Relaxed surfaces of Co (P63/mmc)

Miller indices refer to the conventional cell with roughly a = 2.5 Å, c = 4.0 Å. A slab's termination, or an adsorbate's site, needn't be the most stable one. Unless it was free, the lattice is the bulk crystal's, which may come from another functional.

A (0001) slab (Co6, net moment 10.7 μB), relaxed in r2SCAN:
6
Lattice="2.4711 0 0 -1.2356 2.14 0 0 0 24.0646" pbc="T T F"
Co 1.236 0.713 7.041
Co 0 1.427 8.968
Co 1.236 0.713 11.05
Co 0 1.427 13.015
Co 1.236 0.713 15.097
Co 0 1.427 17.023

A (0001) slab with H added as an adsorbate (Co42H, net moment 74.8 μB), relaxed in r2SCAN with the first 21 atoms held:
43
Lattice="-1.2356 6.4201 0 -6.1778 2.14 0 0 0 24.0646" pbc="T T F"
Co -1.236 0.713 5.791
Co -4.942 2.853 5.791
Co -2.471 2.853 5.791
Co -6.178 4.993 5.791
Co -3.707 4.993 5.791
Co -1.236 4.993 5.791
Co -4.942 7.133 5.791
Co -2.471 1.427 7.718
Co -6.178 3.567 7.718
Co -3.707 3.567 7.718
Co -1.236 3.567 7.718
Co -4.942 5.707 7.718
Co -2.471 5.707 7.718
Co -6.178 7.847 7.718
Co -1.236 0.713 9.8
Co -4.942 2.853 9.8
Co -2.471 2.853 9.8
Co -6.178 4.993 9.8
Co -3.707 4.993 9.8
Co -1.236 4.993 9.8
Co -4.942 7.133 9.8
Co -2.471 1.428 11.761
Co -6.177 3.566 11.761
Co -3.707 3.567 11.761
Co -1.235 3.568 11.765
Co -4.944 5.707 11.765
Co -2.472 5.707 11.761
Co -6.177 7.846 11.765
Co -1.236 0.713 13.839
Co -2.472 2.846 13.844
Co -4.948 2.858 13.844
Co -6.174 4.991 13.843
Co -3.7 4.996 13.844
Co -1.239 4.992 13.843
Co -4.942 7.138 13.843
Co -3.707 3.567 15.749
Co -2.473 1.432 15.804
Co -6.173 3.566 15.804
Co -1.239 3.584 15.756
Co -4.956 5.695 15.756
Co -2.475 5.703 15.804
Co -6.161 7.841 15.756
H -1.236 0.713 16.815

A (0001) slab with H added as an adsorbate (Co42H, net moment 74.8 μB), relaxed in r2SCAN with the first 21 atoms held:
43
Lattice="-1.2356 6.4201 0 -6.1778 2.14 0 0 0 24.0646" pbc="T T F"
Co -1.236 0.713 5.791
Co -4.942 2.853 5.791
Co -2.471 2.853 5.791
Co -6.178 4.993 5.791
Co -3.707 4.993 5.791
Co -1.236 4.993 5.791
Co -4.942 7.133 5.791
Co -2.471 1.427 7.718
Co -6.178 3.567 7.718
Co -3.707 3.567 7.718
Co -1.236 3.567 7.718
Co -4.942 5.707 7.718
Co -2.471 5.707 7.718
Co -6.178 7.847 7.718
Co -1.236 0.713 9.8
Co -4.942 2.853 9.8
Co -2.471 2.853 9.8
Co -6.178 4.993 9.8
Co -3.707 4.993 9.8
Co -1.236 4.993 9.8
Co -4.942 7.133 9.8
Co -2.472 1.426 11.76
Co -6.178 3.567 11.765
Co -3.707 3.567 11.76
Co -1.235 3.567 11.76
Co -4.942 5.707 11.762
Co -2.472 5.707 11.765
Co -6.177 7.846 11.765
Co -1.237 0.713 13.846
Co -4.942 2.854 13.846
Co -2.471 2.853 13.832
Co -6.177 4.987 13.842
Co -3.702 4.997 13.842
Co -1.235 4.993 13.846
Co -4.948 7.136 13.842
Co -4.942 5.707 15.748
Co -2.487 1.433 15.754
Co -1.233 3.55 15.754
Co -6.172 3.575 15.799
Co -3.693 3.577 15.754
Co -2.481 5.708 15.799
Co -6.174 7.838 15.799
H 0 0 16.77
